Relaxed crystal structures

LaNiSn3 (Cmmm), relaxed in r2SCAN:
{"group": "Cmmm", "cell": {"a": 4.52, "b": 23.969, "c": 4.506}, "sites": [["La", "4i", 0, 0.1684, 0], ["Ni", "4j", 0, 0.3899, 0.5], ["Sn", "4i", 0, 0.4404, 0], ["Sn", "4j", 0, 0.0598, 0.5], ["Sn", "4j", 0, 0.2862, 0.5]]}

RhSn4 (P3121), relaxed in r2SCAN:
{"group": "P3_121", "cell": {"a": 6.832, "c": 8.654}, "sites": [["Rh", "3b", 0.3114, 0, "5/6"], ["Sn", "3a", 0.0827, 0, "1/3"], ["Sn", "3a", 0.6268, 0, "1/3"], ["Sn", "6c", 0.2372, 0.4971, 0.4321]]}

BiInSn6Te8 (P4/mmm), relaxed in r2SCAN:
{"group": "P4/mmm", "cell": {"a": 9.025, "c": 6.388}, "sites": [["In", "1a", 0, 0, 0], ["Bi", "1c", 0.5, 0.5, 0], ["Sn", "2f", 0, 0.5, 0], ["Sn", "4k", 0.247, 0.247, 0.5], ["Te", "4j", 0.2521, 0.2521, 0], ["Te", "1b", 0, 0, 0.5], ["Te", "1d", 0.5, 0.5, 0.5], ["Te", "2e", 0, 0.5, 0.5]]}

BiInSn6Te8 (Fm-3m), relaxed in r2SCAN:
{"group": "Fm-3m", "cell": {"a": 12.788}, "sites": [["In", "4a", 0, 0, 0], ["Bi", "4b", 0.5, 0.5, 0.5], ["Sn", "24d", 0, 0.25, 0.25], ["Te", "24e", 0.2522, 0, 0], ["Te", "8c", 0.25, 0.25, 0.25]]}

BiInSn6Te8 (P42/mmc), relaxed in r2SCAN:
{"group": "P4_2/mmc", "cell": {"a": 9.011, "c": 12.761}, "sites": [["In", "2a", 0, 0, 0], ["Bi", "2c", 0, 0.5, 0], ["Sn", "2b", 0.5, 0.5, 0], ["Sn", "2d", 0, 0.5, 0.5], ["Sn", "8n", 0.2485, 0.2485, 0.25], ["Te", "8q", 0.2531, 0.2509, 0], ["Te", "2e", 0, 0, 0.25], ["Te", "2f", 0.5, 0.5, 0.25], ["Te", "4i", 0, 0.5, 0.2502]]}

BiInSn6Te8 (Immm), relaxed in r2SCAN:
{"group": "Immm", "cell": {"a": 9.01, "b": 9.012, "c": 12.767}, "sites": [["In", "2a", 0, 0, 0], ["Bi", "2d", 0.5, 0, 0.5], ["Sn", "2b", 0, 0.5, 0.5], ["Sn", "2c", 0.5, 0.5, 0], ["Sn", "8k", 0.25, 0.25, 0.25], ["Te", "8n", 0.253, 0.2509, 0], ["Te", "4i", 0, 0, 0.2523], ["Te", "4j", 0.5, 0, 0.2498]]}

PbBiInSn6Te9 (P3), relaxed in r2SCAN:
{"group": "P3", "cell": {"a": 7.835, "c": 11.259}, "sites": [["Pb", "1a", 0, 0, -0.0044], ["In", "1b", "1/3", "2/3", 0.0024], ["Bi", "1c", "2/3", "1/3", -0.0183], ["Te", "3d", 0.3377, 0.0064, 0.1827], ["Sn", "3d", 0.6671, -0.0012, 0.3289], ["Te", "1a", 0, 0, 0.511], ["Te", "1b", "1/3", "2/3", 0.512], ["Te", "1c", "2/3", "1/3", 0.5114], ["Sn", "3d", 0.334, 0.0023, 0.6581], ["Te", "3d", 0.6682, 0.0061, 0.8384]]}

BiInSn6Te8 (Pm), relaxed in r2SCAN:
{"group": "Pm", "cell": {"a": 9.125, "b": 9.004, "c": 12.807, "beta": 89.16}, "sites": [["In", "1a", 0.007, 0, 0.003], ["In", "1a", 0.0083, 0, 0.503], ["Bi", "1b", 0.0318, 0.5, 0.0098], ["Bi", "1a", 0.5287, 0, 0.5106], ["Sn", "1b", 0.5117, 0.5, 0.0049], ["Sn", "1b", 0.5086, 0.5, 0.5049], ["Sn", "1b", 0.0304, 0.5, 0.5097], ["Sn", "1a", 0.5286, 0, 0.0105], ["Sn", "2c", 0.2712, 0.2528, 0.259], ["Sn", "2c", 0.7735, 0.2434, 0.2569], ["Sn", "2c", 0.2702, 0.2535, 0.7578], ["Sn", "2c", 0.7739, 0.2442, 0.7581], ["Te", "2c", 0.2571, 0.251, -0.0002], ["Te", "2c", 0.7503, 0.251, 0.0001], ["Te", "2c", 0.2555, 0.2533, 0.5], ["Te", "2c", 0.7518, 0.2528, 0.4999], ["Te", "1a", -0.001, 0, 0.251], ["Te", "1a", -0.0013, 0, 0.7511], ["Te", "1a", 0.5028, 0, 0.251], ["Te", "1a", 0.5021, 0, 0.7516], ["Te", "1b", 0.0027, 0.5, 0.2512], ["Te", "1b", 0.0025, 0.5, 0.7506], ["Te", "1b", 0.4985, 0.5, 0.2493], ["Te", "1b", 0.4981, 0.5, 0.7492]]}

BiInSn6Te8 (R3m), relaxed in r2SCAN:
{"group": "R3m", "cell": {"a": 4.504, "c": 90.541}, "sites": [["In", "3a", 0, 0, 0], ["Bi", "3a", 0, 0, 0.3753], ["Sn", "3a", 0, 0, 0.7518], ["Sn", "3a", 0, 0, 0.1268], ["Sn", "3a", 0, 0, 0.5017], ["Sn", "3a", 0, 0, 0.8765], ["Sn", "3a", 0, 0, 0.2514], ["Sn", "3a", 0, 0, 0.6261], ["Te", "3a", 0, 0, 0.6883], ["Te", "3a", 0, 0, 0.0619], ["Te", "3a", 0, 0, 0.4365], ["Te", "3a", 0, 0, 0.8114], ["Te", "3a", 0, 0, 0.1863], ["Te", "3a", 0, 0, 0.5612], ["Te", "3a", 0, 0, 0.936], ["Te", "3a", 0, 0, 0.3108]]}
